Relaxed structures from a DFT study of these cases, among others:
- the reaction Al(acac)* + F* + Hacac(g) → Al(acac)2* + HF(g) at a top Al atom (originally bonded to 5 F) on α-AlF3(01-12) at its fivefold site
- a top Al atom (originally bonded to 5 F) carrying 1 acac (the surface has 1 F fewer) on α-AlF3(01-12) at its fivefold site
- the vacancy left by removing a top Al atom (originally bonded to 5 F) and 3 F on α-AlF3(01-12) at its fivefold site
- the etch reaction AlF3(s) + 2 Hacac(g) → AlF(acac)2(g) + 2 HF(g) of bulk AlF3 (R-3c)
- the reaction Al(acac)* + F* + Sn(acac)2(g) → Al(acac)2* + SnF(acac)(g) at a top Al atom (originally bonded to 5 F) on α-AlF3(01-12) at its fivefold site
- the reaction Al* + 3 F* + 2 Sn(acac)2(g) → Al vacancy + AlF(acac)2(g) + 2 SnF(acac)(g) at a top Al atom (originally bonded to 5 F) on α-AlF3(01-12) at its fivefold site
- the reaction Al* + 3 F* + 2 Hacac(g) → Al vacancy + AlF(acac)2(g) + 2 HF(g) at a top Al atom (originally bonded to 5 F) on α-AlF3(01-12) at its fivefold site
- the reaction Al(acac)2* + F* → Al vacancy + AlF(acac)2(g) at a top Al atom (originally bonded to 5 F) on α-AlF3(01-12) at its fivefold site

They can include metastable forms and reference structures, such as a clean host or a free molecule. Learned potentials proposed many of the starting structures, and made any amorphous part.

A slab (Al48C10F142H14O4), relaxed in r2SCAN+rVV10 with the first 56 atoms held:
218
Lattice="13.872 0 0 0.5614 13.8607 0 0 0 30" pbc="T T F"
F 6.68 0.451 6
F 13.616 0.451 6.001
F 3.353 3.916 6
F 10.285 3.914 6.001
F 6.958 7.379 6.001
F 13.898 7.383 6
F 3.633 10.847 6
F 10.57 10.849 6
F 1.965 0.369 7.363
F 8.901 0.369 7.363
F 3.991 1.794 7.396
F 10.927 1.794 7.397
F 5.574 3.834 7.363
F 12.509 3.834 7.362
F 0.663 5.26 7.395
F 7.6 5.259 7.396
F 2.246 7.3 7.363
F 9.181 7.299 7.362
F 4.272 8.725 7.396
F 11.207 8.725 7.395
F 5.854 10.765 7.363
F 12.791 10.765 7.363
F 0.944 12.19 7.396
F 7.88 12.19 7.396
Al 0.153 0.141 7.579
Al 7.089 0.141 7.579
Al 3.762 3.606 7.579
Al 10.697 3.606 7.58
Al 0.434 7.072 7.579
Al 7.37 7.071 7.579
Al 4.042 10.536 7.579
Al 10.978 10.537 7.579
Al 3.605 0.18 7.966
Al 10.541 0.18 7.967
Al 0.277 3.646 7.966
Al 7.214 3.645 7.967
Al 3.886 7.111 7.966
Al 10.822 7.111 7.965
Al 0.559 10.576 7.966
Al 7.494 10.576 7.966
F 6.93 1.913 8.076
F 13.866 1.913 8.076
F 2.002 3.298 8.083
F 8.938 3.297 8.086
F 3.603 5.378 8.076
F 10.539 5.378 8.075
F 5.611 6.763 8.085
F 12.546 6.763 8.082
F 7.211 8.843 8.075
F 14.147 8.843 8.077
F 2.283 10.227 8.084
F 9.219 10.228 8.083
F 3.883 12.308 8.076
F 10.819 12.308 8.077
F 5.891 13.693 8.084
F 12.827 13.693 8.084
F 4.144 3.342 9.41
F 0.815 6.805 9.421
F 7.748 6.81 9.423
F 4.421 10.274 9.425
F 11.36 10.251 9.412
F 1.105 13.722 9.41
F 11.054 3.369 9.482
F 8.013 13.755 9.451
F 3.309 0.607 9.617
F 10.225 0.609 9.606
F 6.921 4.068 9.616
F 13.809 4.078 9.607
F 3.568 7.543 9.614
F 10.51 7.498 9.625
F 7.178 10.989 9.616
F 14.114 11.006 9.613
F 12.401 0.587 10.845
F 0.667 2.017 10.844
F 2.115 4.067 10.815
F 11.508 12.39 10.837
F 5.469 0.61 10.933
F 7.611 2.016 10.943
F 9.074 4.073 10.927
F 4.271 5.496 10.875
F 5.731 7.543 10.88
F 12.67 7.519 10.871
F 7.883 8.948 10.885
F 0.945 8.951 10.874
F 2.412 11 10.877
F 9.347 10.985 10.872
F 4.561 12.419 10.891
F 11.201 5.464 11.016
Al 0.279 0.281 11.115
Al 3.866 3.753 11.117
Al 0.549 7.207 11.133
Al 7.485 7.212 11.136
Al 4.166 10.681 11.14
Al 11.099 10.665 11.119
Al 7.223 0.27 11.208
Al 10.688 0.258 11.316
Al 0.408 3.745 11.327
Al 10.805 3.721 11.268
Al 7.354 3.754 11.349
Al 4.019 7.221 11.35
Al 0.698 10.68 11.34
Al 3.752 0.294 11.354
Al 10.956 7.205 11.364
Al 7.632 10.675 11.356
F 10.431 1.999 11.633
F 3.482 2.058 11.604
F 5.589 3.429 11.58
F 12.543 3.404 11.639
F 7.086 5.523 11.602
F 14.044 5.511 11.612
F 2.265 6.899 11.617
F 9.198 6.902 11.631
F 3.766 8.984 11.616
F 10.712 8.974 11.602
F 5.875 10.346 11.62
F 12.818 10.35 11.61
F 7.375 12.42 11.613
F 14.324 12.443 11.613
F 2.553 13.823 11.6
F 9.515 13.769 11.593
F 13.848 0.763 12.846
F 3.475 4.231 12.826
F 7.169 7.682 12.875
F 14.11 7.698 12.869
F 3.855 11.145 12.882
F 10.788 11.126 12.86
F 6.985 0.647 12.952
F 0.837 3.454 13.031
F 11.694 13.773 13.012
F 4.108 0.038 13.075
F 7.814 3.568 13.056
F 10.486 4.069 13.06
F 4.397 6.961 13.079
F 11.369 7.008 13.084
F 1.097 10.409 13.063
F 8.013 10.402 13.082
F 5.662 4.253 14.043
F 9.137 0.679 14.335
F 11.205 2.075 14.307
F 2.137 0.681 14.42
F 4.288 2.201 14.448
F 12.697 4.112 14.351
F 0.943 5.631 14.355
F 9.335 7.623 14.426
F 4.532 9.098 14.434
F 12.948 11.051 14.385
F 8.192 12.531 14.433
F 1.262 12.554 14.393
Al 0.409 0.438 14.48
Al 3.977 3.93 14.454
F 7.877 5.656 14.501
Al 0.649 7.36 14.51
Al 7.591 7.396 14.519
F 2.393 7.586 14.457
F 11.508 9.082 14.493
Al 4.26 10.839 14.532
Al 11.202 10.811 14.5
F 6.004 11.052 14.477
Al 7.371 0.443 14.711
Al 10.85 0.383 14.78
Al 10.956 3.786 14.825
Al 0.548 3.881 14.84
Al 7.32 3.911 14.794
Al 3.91 0.429 14.91
F 6.949 2.174 14.876
Al 4.164 7.345 14.921
Al 11.097 7.313 14.903
Al 0.839 10.813 14.88
Al 7.785 10.84 14.928
F 12.658 0.056 15.037
F 2.353 3.584 15.041
F 10.747 5.556 15.042
F 5.65 0.062 15.063
F 0.24 2.068 15.123
F 3.866 5.543 15.143
F 12.912 7.024 15.125
F 5.964 7.069 15.102
F 0.517 9.015 15.124
F 7.464 9.026 15.147
F 2.626 10.501 15.116
F 9.591 10.488 15.107
F 4.103 12.479 15.133
F 11.084 12.458 15.115
O 9.073 3.492 15.531
F 6.583 4.299 16.275
O 7.834 0.431 16.469
F 3.596 0.82 16.505
O 10.732 0.801 16.504
O 11.502 3.46 16.513
F 0.364 4.309 16.451
F 10.813 7.649 16.522
F 3.892 7.746 16.518
F 7.534 11.184 16.545
F 0.506 11.255 16.465
C 8.918 3.489 16.889
H 9.942 5.381 17.132
H 8.207 5.381 17.435
C 8.135 1.062 17.507
H 12.919 12.663 17.496
C 11.47 0.731 17.56
C 9.129 4.807 17.564
C 8.53 2.43 17.667
C 11.952 3.174 17.659
H 12.316 5.247 18.035
C 12.243 13.235 18.145
C 12.015 1.856 18.158
H 11.296 12.692 18.173
C 12.405 4.291 18.543
H 9.292 4.687 18.632
H 8.427 13.087 18.554
H 8.528 2.697 18.717
C 8.021 0.279 18.781
H 13.448 4.134 18.82
H 12.52 1.723 19.105
H 12.683 13.274 19.139
H 7.16 0.652 19.343
H 8.9 0.425 19.412
H 11.814 4.293 19.463

A slab (Al48C10F142H14O4), relaxed in r2SCAN+rVV10 with the first 56 atoms held:
218
Lattice="13.872 0 0 0.5614 13.8607 0 0 0 30" pbc="T T F"
F 6.68 0.451 6
F 13.616 0.451 6.001
F 3.353 3.916 6
F 10.285 3.914 6.001
F 6.958 7.379 6.001
F 13.898 7.383 6
F 3.633 10.847 6
F 10.57 10.849 6
F 1.965 0.369 7.363
F 8.901 0.369 7.363
F 3.991 1.794 7.396
F 10.927 1.794 7.397
F 5.574 3.834 7.363
F 12.509 3.834 7.362
F 0.663 5.26 7.395
F 7.6 5.259 7.396
F 2.246 7.3 7.363
F 9.181 7.299 7.362
F 4.272 8.725 7.396
F 11.207 8.725 7.395
F 5.854 10.765 7.363
F 12.791 10.765 7.363
F 0.944 12.19 7.396
F 7.88 12.19 7.396
Al 0.153 0.141 7.579
Al 7.089 0.141 7.579
Al 3.762 3.606 7.579
Al 10.697 3.606 7.58
Al 0.434 7.072 7.579
Al 7.37 7.071 7.579
Al 4.042 10.536 7.579
Al 10.978 10.537 7.579
Al 3.605 0.18 7.966
Al 10.541 0.18 7.967
Al 0.277 3.646 7.966
Al 7.214 3.645 7.967
Al 3.886 7.111 7.966
Al 10.822 7.111 7.965
Al 0.559 10.576 7.966
Al 7.494 10.576 7.966
F 6.93 1.913 8.076
F 13.866 1.913 8.076
F 2.002 3.298 8.083
F 8.938 3.297 8.086
F 3.603 5.378 8.076
F 10.539 5.378 8.075
F 5.611 6.763 8.085
F 12.546 6.763 8.082
F 7.211 8.843 8.075
F 14.147 8.843 8.077
F 2.283 10.227 8.084
F 9.219 10.228 8.083
F 3.883 12.308 8.076
F 10.819 12.308 8.077
F 5.891 13.693 8.084
F 12.827 13.693 8.084
F 4.144 3.342 9.41
F 0.815 6.805 9.42
F 7.748 6.81 9.423
F 4.421 10.273 9.425
F 11.36 10.251 9.412
F 1.105 13.722 9.41
F 11.053 3.369 9.483
F 8.014 13.755 9.451
F 3.309 0.608 9.616
F 10.225 0.609 9.606
F 6.921 4.068 9.616
F 13.809 4.078 9.607
F 3.568 7.543 9.614
F 10.51 7.498 9.625
F 7.178 10.989 9.616
F 14.114 11.006 9.613
F 12.401 0.587 10.845
F 0.667 2.017 10.844
F 2.115 4.067 10.814
F 11.508 12.39 10.837
F 5.469 0.61 10.932
F 7.611 2.016 10.944
F 9.074 4.073 10.927
F 4.271 5.496 10.875
F 5.731 7.543 10.879
F 12.669 7.518 10.87
F 7.883 8.948 10.885
F 0.945 8.951 10.874
F 2.412 11 10.877
F 9.347 10.985 10.873
F 4.561 12.419 10.89
F 11.201 5.464 11.015
Al 0.279 0.281 11.115
Al 3.866 3.753 11.117
Al 0.549 7.207 11.133
Al 7.484 7.212 11.136
Al 4.166 10.681 11.139
Al 11.099 10.665 11.12
Al 7.223 0.27 11.207
Al 10.688 0.258 11.316
Al 0.408 3.745 11.327
Al 10.804 3.72 11.268
Al 7.353 3.754 11.349
Al 4.019 7.221 11.35
Al 0.698 10.68 11.34
Al 3.752 0.294 11.354
Al 10.956 7.205 11.364
Al 7.632 10.675 11.356
F 10.431 1.998 11.633
F 3.482 2.058 11.604
F 5.589 3.429 11.58
F 12.543 3.404 11.639
F 7.086 5.524 11.602
F 14.044 5.511 11.612
F 2.265 6.899 11.617
F 9.198 6.902 11.631
F 3.766 8.984 11.616
F 10.712 8.974 11.602
F 5.875 10.346 11.62
F 12.818 10.35 11.611
F 7.375 12.42 11.613
F 14.324 12.443 11.613
F 2.553 13.823 11.6
F 9.515 13.768 11.593
F 13.848 0.763 12.847
F 3.475 4.231 12.826
F 7.169 7.682 12.876
F 14.109 7.698 12.868
F 3.855 11.146 12.882
F 10.789 11.126 12.86
F 6.985 0.647 12.951
F 0.837 3.454 13.031
F 11.694 13.773 13.013
F 4.109 0.038 13.075
F 7.814 3.569 13.056
F 10.486 4.068 13.06
F 4.398 6.961 13.079
F 11.369 7.007 13.083
F 1.097 10.409 13.064
F 8.013 10.402 13.082
F 5.662 4.253 14.044
F 9.138 0.679 14.334
F 11.205 2.076 14.308
F 2.138 0.681 14.42
F 4.288 2.202 14.447
F 12.697 4.112 14.352
F 0.942 5.631 14.355
F 9.334 7.623 14.426
F 4.533 9.099 14.43
F 12.949 11.05 14.387
F 8.192 12.531 14.432
F 1.262 12.553 14.394
Al 0.409 0.438 14.48
Al 3.977 3.931 14.454
F 7.876 5.657 14.503
Al 0.649 7.36 14.509
Al 7.59 7.396 14.519
F 2.392 7.586 14.451
F 11.507 9.081 14.492
Al 4.26 10.84 14.531
Al 11.203 10.811 14.5
F 6.005 11.053 14.478
Al 7.371 0.442 14.711
Al 10.85 0.383 14.78
Al 10.956 3.786 14.826
Al 0.548 3.88 14.841
Al 7.319 3.911 14.794
Al 3.91 0.43 14.91
F 6.948 2.174 14.876
Al 4.163 7.347 14.919
Al 11.096 7.313 14.902
Al 0.84 10.812 14.881
Al 7.785 10.84 14.928
F 12.658 0.056 15.038
F 2.353 3.584 15.041
F 10.746 5.556 15.041
F 5.65 0.062 15.062
F 0.24 2.068 15.123
F 3.865 5.545 15.142
F 12.911 7.024 15.124
F 5.962 7.07 15.102
F 0.518 9.014 15.124
F 7.464 9.027 15.148
F 2.628 10.501 15.115
F 9.592 10.488 15.107
F 4.103 12.48 15.132
F 11.085 12.458 15.115
O 9.072 3.49 15.532
F 6.583 4.298 16.276
O 7.834 0.429 16.467
F 3.597 0.821 16.504
O 10.731 0.802 16.504
O 11.5 3.463 16.515
F 0.364 4.309 16.451
F 10.812 7.649 16.521
F 3.884 7.753 16.513
F 7.536 11.184 16.545
F 0.511 11.251 16.467
C 8.918 3.486 16.889
H 9.916 5.394 17.113
C 8.132 1.06 17.507
H 8.191 5.36 17.475
H 12.913 12.664 17.498
C 11.467 0.733 17.561
C 9.128 4.803 17.567
C 8.529 2.427 17.668
C 11.947 3.176 17.662
H 12.277 5.252 18.053
C 12.24 13.237 18.147
C 12.009 1.859 18.162
H 11.291 12.696 18.177
C 12.403 4.292 18.546
H 9.33 4.678 18.628
H 8.475 13.078 18.55
H 8.527 2.695 18.718
C 8.009 0.276 18.779
H 13.459 4.155 18.781
H 12.51 1.726 19.111
H 12.68 13.276 19.141
H 7.1 0.602 19.295
H 8.846 0.468 19.452
H 11.848 4.27 19.487
